Relaxed structures: Pca21 HfO2(110) on F-43m InP(110)

2 cells of HfO2(110) on 3 of InP(110), with [1-10] along [1-1-2]; the film is strained by +1.2% and −0.4% in the plane and +0.0% along its normal. The learned potential PET-MAD placed the film on the substrate, for up to three pairs of terminations. DFT then relaxed up to 6 Å on each side of the interface, with the rest of the substrate held and the rest of the film rigid, and the same atoms of each slab alone.

The interface (40 Hf, 33 In, 80 O and 33 P atoms), relaxed in r2SCAN+rVV10:
186
Lattice="4.162 5.886 0 -8.3241 5.886 0 0 0 53.76" pbc="T T F"
P -2.083 4.235 6.984
P 2.079 4.235 6.984
P -2.083 10.121 6.984
In -4.165 5.468 7.645
In -0.003 5.468 7.645
In -4.165 11.354 7.645
In -2.078 2.93 9.205
In -6.24 8.816 9.205
In -2.078 8.816 9.205
P 0.002 1.466 9.305
P -4.16 7.352 9.305
P 0.002 7.352 9.305
P -2.08 4.383 11.338
P 2.082 4.383 11.338
P -2.08 10.269 11.338
In -4.16 5.865 11.399
In 0.002 5.865 11.399
In -4.16 11.752 11.399
P 0 1.472 13.445
In -2.081 2.943 13.445
In 2.081 2.943 13.445
P -4.162 7.357 13.445
P 0 7.357 13.445
In -2.081 8.829 13.445
In 0 0 15.526
P -6.243 4.414 15.526
P -2.081 4.415 15.526
P 2.081 4.415 15.526
In -4.162 5.886 15.526
In 0 5.886 15.526
P 0 1.472 17.607
In -2.081 2.943 17.607
In 2.081 2.943 17.607
P -4.162 7.357 17.607
P 0 7.357 17.607
In -2.081 8.829 17.607
In 0 0 19.688
P -6.243 4.414 19.688
P -2.081 4.415 19.688
P 2.081 4.415 19.688
In -4.162 5.886 19.688
In 0 5.886 19.688
P 0 1.472 21.769
In -2.081 2.943 21.769
In 2.081 2.943 21.769
P -4.162 7.357 21.769
P 0 7.357 21.769
In -2.081 8.829 21.769
P 2.062 4.388 23.836
P -6.266 4.457 23.816
In -4.145 5.869 23.838
In 0.035 5.88 23.815
In -0.048 0.041 23.924
P -2.033 4.413 23.878
P -4.243 7.503 25.809
P 0.178 7.471 25.796
In -1.992 8.725 25.756
In 1.873 2.889 25.879
In -1.938 3.069 26.078
P -0.052 1.263 26.201
In -4.354 5.895 27.696
In 0.034 6.088 27.872
P 1.831 4.257 28.009
P -2.073 4.777 27.964
P -1.795 9.901 27.962
In -4.072 10.878 27.972
O -0.45 7.192 29.721
O -4.521 6.293 29.842
O -4.051 10.57 30.146
O -0.764 2.582 30.228
O -7 7.094 30.338
Hf -2.576 6.205 30.361
Hf -0.741 9.077 30.362
Hf 1.242 3.252 30.488
O -3.137 4.141 30.594
Hf -0.597 0.568 30.79
O 1.713 5.359 30.815
O -2.565 8.222 30.803
O -1.114 5.341 31.505
O -5.378 8.591 31.478
Hf -5.635 6.465 31.766
Hf -1.795 3.4 31.904
O -5.706 4.366 31.961
Hf -3.651 9.527 31.965
Hf 0.503 6.301 32.159
O 0.239 8.332 32.191
O 0.396 3.39 32.348
O -3.612 6.293 32.251
O -1.638 1.35 32.422
O -7.878 5.73 32.405
O -6.015 7.216 33.705
O -2.768 8.485 33.667
O -2.082 4.23 33.76
O 1.354 5.415 33.77
O -0.835 6.761 33.904
O -4.942 9.791 33.884
Hf -0.776 9.021 33.962
Hf 1.4 3.21 34.112
Hf 3.383 6.096 34.074
Hf -2.83 6.189 34.107
O -4.557 5.026 34.559
O -0.302 2.087 34.657
O 0.866 8.211 35.05
O -7.444 5.301 35.114
Hf 0.35 6.224 35.564
Hf -3.812 9.167 35.564
Hf -1.659 3.381 35.691
Hf -5.822 6.324 35.691
O 0.429 4.129 35.828
O -3.733 7.072 35.828
O -1.725 5.504 35.946
O 2.452 6.046 35.913
O -5.887 8.447 35.946
O -1.71 8.989 35.913
O -0.818 2.378 37.352
O -4.98 5.321 37.352
O 0.076 7.086 37.386
O -4.086 10.029 37.386
O -2.966 3.749 37.469
O -7.128 6.692 37.469
Hf 1.207 3.019 37.606
Hf -2.955 5.962 37.606
Hf 3.357 6.06 37.732
Hf -0.805 9.003 37.732
O 1.646 4.904 38.224
O -2.516 7.847 38.224
O -1.294 5.166 38.69
O -5.456 8.109 38.69
Hf -1.815 3.162 39.18
Hf -5.977 6.104 39.18
Hf 0.337 6.204 39.307
Hf -3.825 9.147 39.307
O 2.425 6.952 39.445
O -1.737 9.895 39.445
O 0.287 2.983 39.529
O -3.875 5.926 39.529
O 0.271 8.328 39.562
O -3.891 11.271 39.562
O -2.089 4.024 41.002
O 1.179 5.201 40.968
O -6.252 6.967 41.002
O -2.983 8.144 40.968
O -0.97 6.573 41.086
O -5.132 9.516 41.086
Hf 3.204 5.842 41.223
Hf -0.958 8.785 41.223
Hf 1.192 2.998 41.348
Hf -2.97 5.941 41.348
O -0.519 1.842 41.841
O -4.681 4.785 41.841
O 0.702 7.986 42.312
O -3.46 10.929 42.312
Hf 0.189 5.954 42.747
Hf -3.973 8.897 42.747
Hf -1.829 3.177 42.894
Hf -5.991 6.12 42.894
O 0.253 3.881 43.058
O -3.909 6.824 43.058
O -1.88 5.275 43.207
O 2.292 5.811 43.16
O -6.042 8.218 43.207
O -1.87 8.754 43.16
O -1.029 2.137 44.569
O -5.191 5.08 44.569
O -0.168 6.83 44.578
O -4.33 9.773 44.578
O -3.117 3.555 44.686
O -7.279 6.498 44.686
Hf 1.009 2.785 45.008
Hf -3.153 5.728 45.008
Hf 3.201 5.859 45.032
Hf -0.961 8.802 45.032
O 1.456 4.711 45.425
O -2.706 7.654 45.425
Hf -1.957 2.858 46.296
O -1.579 5.029 46.273
Hf -6.119 5.801 46.296
Hf 0.214 6.083 46.331
O -5.741 7.972 46.273
Hf -3.947 9.026 46.331
O 2.201 6.715 46.6
O -1.961 9.658 46.6
O -0.031 2.876 46.742
O -4.192 5.819 46.742
O 0.154 8.063 46.781
O -4.008 11.006 46.781

The strained slab of Pca21 HfO2(110) alone (40 Hf and 80 O atoms), relaxed in r2SCAN+rVV10:
120
Lattice="4.162 5.886 0 -8.3241 5.886 0 0 0 30.24" pbc="T T F"
O -0.581 2.595 6.803
O -4.743 5.538 6.803
O 0.07 7.427 6.842
O -4.093 10.37 6.842
O -2.8 4.041 6.99
O -6.962 6.984 6.99
Hf 1.309 3.188 7.246
Hf -2.853 6.131 7.246
Hf -0.546 0.422 7.286
Hf -4.708 3.365 7.286
O 1.692 5.228 7.336
O -2.47 8.171 7.336
O -1.159 5.417 8.156
O -5.321 8.36 8.156
Hf -1.653 3.389 8.549
Hf -5.815 6.332 8.549
Hf 0.505 6.479 8.579
Hf -3.657 9.422 8.579
O -1.587 1.289 8.9
O -5.749 4.232 8.9
O -3.721 2.724 9.014
O 0.472 3.293 9
O -7.883 5.667 9.014
O -3.69 6.236 9
O -1.912 4.259 10.422
O 1.357 5.433 10.371
O -6.074 7.202 10.422
O -2.805 8.376 10.371
O -0.782 6.827 10.522
O -4.944 9.77 10.522
Hf 3.354 6.086 10.685
Hf -0.808 9.029 10.685
Hf 1.402 3.253 10.827
Hf -2.76 6.196 10.827
O -0.33 2.087 11.275
O -4.492 5.03 11.275
O -3.278 2.346 11.754
O -7.44 5.29 11.754
Hf 0.36 6.232 12.226
Hf -3.802 9.175 12.226
Hf -1.649 3.389 12.353
Hf -5.812 6.332 12.353
O 0.439 4.137 12.491
O -3.723 7.08 12.491
O -1.715 5.513 12.608
O 2.462 6.054 12.575
O -5.877 8.456 12.608
O -1.7 8.997 12.575
O -0.808 2.386 14.014
O -4.97 5.329 14.014
O 0.086 7.095 14.048
O -4.076 10.038 14.048
O -2.956 3.758 14.132
O -7.118 6.701 14.132
Hf 1.217 3.027 14.269
Hf -2.945 5.97 14.269
Hf 3.367 6.069 14.394
Hf -0.795 9.012 14.394
O 1.656 4.913 14.887
O -2.506 7.856 14.887
O -1.284 5.175 15.352
O -5.446 8.118 15.352
Hf -1.805 3.17 15.842
Hf -5.967 6.113 15.842
Hf 0.347 6.213 15.97
Hf -3.815 9.156 15.97
O 2.436 6.961 16.107
O -1.727 9.904 16.107
O 0.297 2.992 16.191
O -3.865 5.935 16.191
O 0.281 8.336 16.224
O -3.881 11.279 16.224
O 1.189 5.21 17.63
O -2.973 8.153 17.63
O -2.079 4.032 17.664
O -0.96 6.582 17.748
O -6.242 6.975 17.664
O -5.122 9.525 17.748
Hf 3.214 5.851 17.885
Hf -0.948 8.794 17.885
Hf 1.202 3.006 18.01
Hf -2.96 5.949 18.01
O -0.509 1.85 18.503
O -4.671 4.793 18.503
O 0.712 7.994 18.974
O -3.45 10.937 18.974
Hf 0.199 5.963 19.409
Hf -3.963 8.905 19.409
Hf -1.819 3.185 19.556
Hf -5.981 6.128 19.556
O 0.263 3.889 19.72
O -3.899 6.832 19.72
O 2.302 5.819 19.823
O -1.86 8.762 19.823
O -1.87 5.283 19.869
O -6.032 8.226 19.869
O -1.019 2.146 21.232
O -5.181 5.089 21.232
O -0.158 6.839 21.24
O -4.32 9.782 21.24
O -3.107 3.564 21.348
O -7.269 6.507 21.348
Hf 1.019 2.794 21.67
Hf -3.143 5.737 21.67
Hf 3.211 5.867 21.694
Hf -0.951 8.81 21.694
O 1.466 4.719 22.087
O -2.696 7.662 22.087
O -1.569 5.038 22.935
O -5.731 7.981 22.935
Hf -1.947 2.867 22.958
Hf -6.109 5.81 22.958
Hf 0.225 6.092 22.993
Hf -3.937 9.035 22.993
O 2.211 6.724 23.262
O -1.952 9.667 23.262
O -0.02 2.885 23.404
O -4.183 5.827 23.404
O 0.164 8.071 23.443
O -3.998 11.014 23.443

The interface (40 Hf, 33 In, 80 O and 33 P atoms), relaxed in r2SCAN+rVV10:
186
Lattice="4.162 5.886 0 -8.3241 5.886 0 0 0 56" pbc="T T F"
P -2.083 4.235 7.583
P 2.079 4.235 7.583
P -2.083 10.121 7.583
In -4.165 5.468 8.244
In -0.003 5.468 8.244
In -4.165 11.354 8.244
In -2.078 2.93 9.803
In -6.24 8.816 9.803
In -2.078 8.816 9.803
P 0.002 1.466 9.903
P -4.16 7.352 9.903
P 0.002 7.352 9.903
P -2.08 4.383 11.937
P 2.082 4.383 11.937
P -2.08 10.269 11.937
In -4.16 5.865 11.997
In 0.002 5.865 11.997
In -4.16 11.752 11.997
P 0 1.472 14.043
In -2.081 2.943 14.043
In 2.081 2.943 14.043
P -4.162 7.357 14.043
P 0 7.357 14.043
In -2.081 8.829 14.043
In 0 0 16.124
P -6.243 4.414 16.124
P -2.081 4.415 16.124
P 2.081 4.415 16.124
In -4.162 5.886 16.124
In 0 5.886 16.124
P 0 1.472 18.205
In -2.081 2.943 18.205
In 2.081 2.943 18.205
P -4.162 7.357 18.205
P 0 7.357 18.205
In -2.081 8.829 18.205
In 0 0 20.286
P -6.243 4.414 20.286
P -2.081 4.415 20.286
P 2.081 4.415 20.286
In -4.162 5.886 20.286
In 0 5.886 20.286
P 0 1.472 22.367
In -2.081 2.943 22.367
In 2.081 2.943 22.367
P -4.162 7.357 22.367
P 0 7.357 22.367
In -2.081 8.829 22.367
P 2.04 4.397 24.441
In -4.167 5.837 24.399
In -4.184 11.728 24.398
P -2.082 4.39 24.463
In -0.025 5.908 24.466
P -2.094 10.257 24.504
P -4.167 7.306 26.437
P -0.064 1.477 26.458
In -6.239 8.759 26.497
In -2.134 2.957 26.584
P -0.038 7.36 26.594
In -2.141 8.809 26.656
In -4.351 11.389 28.115
In 0.069 5.511 28.337
In -4.161 5.897 28.542
P 2.056 4.037 28.714
P -2.148 4.31 28.738
P -2.154 10.315 28.77
O -4.195 7.484 29.901
O 0.19 5.909 30.49
Hf 0.883 7.668 31.34
Hf -3.003 10.621 31.309
O -1.032 2.41 31.445
Hf -1.123 4.427 31.366
O -7.234 6.738 31.398
Hf -5.238 7.305 31.481
O -4.974 10.439 31.532
O -3.065 3.845 31.619
O -5.17 5.321 31.634
O -1.035 7.995 31.594
O -1.845 5.602 32.913
O 0.264 4.174 32.979
O 1.354 6.684 32.957
O -6.11 8.486 32.961
O -2.797 9.615 33.009
Hf 0.19 1.944 33.08
O -3.899 7.125 33.089
Hf 2.324 4.747 33.246
Hf -3.883 4.87 33.211
Hf -1.87 7.746 33.355
O 3.972 5.957 33.776
O -0.176 8.9 33.919
O -1.434 2.762 34.245
O -5.6 5.705 34.298
Hf -0.852 4.738 34.781
Hf -5.091 7.691 34.815
Hf 1.138 7.577 34.938
Hf -3.035 10.527 34.923
O -5.116 9.791 35.017
O 1.136 2.005 35.118
O -2.953 4.959 35.132
O 1.209 5.452 35.143
O -0.935 6.824 35.075
O -2.971 8.412 35.188
O -0.597 3.886 36.602
O -4.759 6.829 36.602
O 0.297 8.595 36.569
O -3.865 11.538 36.569
O -1.716 1.337 36.686
O -5.878 4.28 36.686
Hf 2.434 5.011 36.823
Hf -1.728 7.954 36.823
Hf 0.284 1.97 36.949
Hf -3.878 4.913 36.949
O 1.995 3.126 37.441
O -2.167 6.069 37.441
O 0.773 5.806 37.906
O -3.389 8.749 37.906
Hf 1.294 7.811 38.397
Hf -2.868 10.754 38.397
Hf -0.858 4.768 38.524
Hf -5.02 7.712 38.524
O -2.946 4.02 38.661
O 3.354 5.046 38.746
O -7.108 6.963 38.661
O -0.808 7.989 38.746
O -0.792 2.645 38.779
O -4.954 5.588 38.779
O -1.7 5.771 40.185
O 1.569 6.949 40.219
O -5.862 8.714 40.185
O -2.593 9.892 40.219
O 0.449 4.4 40.303
O -3.713 7.343 40.303
Hf 0.437 2.187 40.439
Hf -3.725 5.13 40.439
Hf 2.449 5.032 40.565
Hf -1.713 7.975 40.565
O -0.002 0.302 41.057
O -4.164 3.245 41.057
O -1.224 2.983 41.522
O -5.386 5.926 41.522
Hf -0.702 4.988 42.013
Hf -4.864 7.931 42.013
Hf 1.308 7.831 42.141
Hf -2.854 10.774 42.141
O -0.781 7.083 42.278
O -4.943 10.026 42.278
O 1.358 2.223 42.362
O -2.804 5.166 42.362
O 1.373 5.707 42.395
O -2.789 8.65 42.395
O -3.704 2.946 43.803
O -7.867 5.889 43.803
O -1.542 1.582 43.913
O -0.431 4.134 43.852
O -5.704 4.525 43.913
O -4.593 7.077 43.852
Hf 2.588 5.249 44.029
Hf -1.574 8.192 44.029
Hf 0.458 2.264 44.156
Hf -3.704 5.207 44.156
O 2.15 3.406 44.728
O -2.012 6.349 44.728
O 0.904 6.059 45.107
O -3.258 9.002 45.107
Hf -2.7 2.152 45.618
Hf -6.862 5.095 45.618
O -2.755 4.277 45.904
Hf -0.65 5.054 45.94
O -6.917 7.22 45.904
Hf -4.812 7.997 45.94
O 3.498 5.389 45.971
O -0.664 8.332 45.971
O -0.659 2.878 46.052
O -4.821 5.821 46.052
O 1.577 7.162 47.388
O -2.585 10.105 47.388
Hf 0.709 2.44 47.5
Hf -3.453 5.383 47.5
O 0.631 4.526 47.559
O -1.523 6.017 47.554
O -3.531 7.469 47.559
O -5.685 8.96 47.554
Hf 2.574 5.515 47.665
Hf -1.588 8.458 47.665
O -0.134 0.876 48.434
O -4.296 3.819 48.434

The strained slab of Pca21 HfO2(110) alone (40 Hf and 80 O atoms), relaxed in r2SCAN+rVV10:
120
Lattice="4.162 5.886 0 -8.3241 5.886 0 0 0 32" pbc="T T F"
O 0.136 5.689 7.066
O -4.026 8.633 7.067
Hf 0.844 7.464 7.824
Hf -3.318 10.407 7.824
O -1.008 2.335 7.945
O -3.044 3.745 7.947
O -5.17 5.278 7.945
O -7.206 6.688 7.947
Hf -1.054 4.368 7.992
Hf -5.216 7.311 7.992
O 3.123 4.941 8.112
O -1.039 7.885 8.113
O -1.916 5.517 9.434
O -6.079 8.46 9.434
O 1.245 6.64 9.526
O -2.917 9.583 9.526
Hf 0.195 1.83 9.555
O 0.226 4.081 9.585
Hf -3.967 4.773 9.555
O -3.937 7.024 9.585
Hf 2.244 4.735 9.867
Hf -1.918 7.679 9.867
O 3.909 5.931 10.402
O -0.253 8.873 10.402
O -1.496 2.704 10.75
O -5.658 5.647 10.75
Hf -0.96 4.671 11.328
Hf -5.123 7.614 11.328
Hf 1.088 7.55 11.457
Hf -3.074 10.493 11.457
O 1.129 1.951 11.635
O -3.033 4.894 11.635
O -0.994 6.779 11.578
O -5.156 9.723 11.578
O 1.156 5.418 11.691
O -3.006 8.361 11.691
O -0.64 3.833 13.124
O -4.802 6.777 13.124
O 0.254 8.542 13.09
O -3.908 11.485 13.09
O -1.759 1.284 13.208
O -5.921 4.227 13.208
Hf 2.391 4.958 13.345
Hf -1.771 7.901 13.345
Hf 0.241 1.917 13.47
Hf -3.921 4.86 13.47
O 1.952 3.073 13.963
O -2.21 6.016 13.963
O 0.73 5.754 14.428
O -3.432 8.697 14.428
Hf 1.251 7.758 14.918
Hf -2.91 10.701 14.918
Hf -0.901 4.715 15.046
Hf -5.063 7.659 15.046
O -2.989 3.967 15.183
O -7.151 6.91 15.183
O -0.835 2.592 15.301
O 3.312 4.994 15.268
O -4.997 5.535 15.301
O -0.85 7.937 15.268
O -1.743 5.718 16.707
O 1.526 6.896 16.74
O -5.905 8.662 16.707
O -2.636 9.839 16.74
O 0.406 4.347 16.824
O -3.756 7.29 16.824
Hf 0.395 2.134 16.961
Hf -3.767 5.077 16.961
Hf 2.407 4.979 17.087
Hf -1.755 7.922 17.087
O -0.045 0.249 17.579
O -4.207 3.192 17.579
O -1.266 2.93 18.044
O -5.428 5.873 18.044
Hf -0.745 4.935 18.535
Hf -4.907 7.878 18.535
Hf 1.265 7.778 18.662
Hf -2.897 10.721 18.662
O -0.824 7.03 18.799
O -4.986 9.973 18.799
O 1.315 2.17 18.884
O -2.847 5.113 18.884
O 1.331 5.654 18.917
O -2.831 8.597 18.917
O -3.747 2.893 20.324
O -7.909 5.836 20.324
O -1.585 1.529 20.435
O -0.474 4.081 20.373
O -5.747 4.472 20.435
O -4.636 7.024 20.373
Hf 2.545 5.196 20.55
Hf -1.617 8.139 20.55
Hf 0.416 2.211 20.678
Hf -3.747 5.154 20.678
O 2.107 3.353 21.25
O -2.055 6.296 21.25
O 0.861 6.006 21.629
O -3.301 8.949 21.629
Hf -2.743 2.099 22.14
Hf -6.905 5.043 22.14
O -2.798 4.224 22.425
O -6.96 7.167 22.425
Hf -0.693 5.001 22.461
O 3.455 5.336 22.493
Hf -4.855 7.944 22.461
O -0.707 8.279 22.493
O -0.702 2.825 22.574
O -4.864 5.768 22.574
O 1.534 7.109 23.909
O -2.628 10.052 23.909
Hf 0.666 2.388 24.021
Hf -3.496 5.33 24.021
O 0.588 4.473 24.081
O -1.566 5.964 24.076
O -3.574 7.416 24.081
O -5.728 8.907 24.076
Hf 2.531 5.462 24.186
Hf -1.631 8.405 24.186
O -0.176 0.823 24.955
O -4.338 3.766 24.955
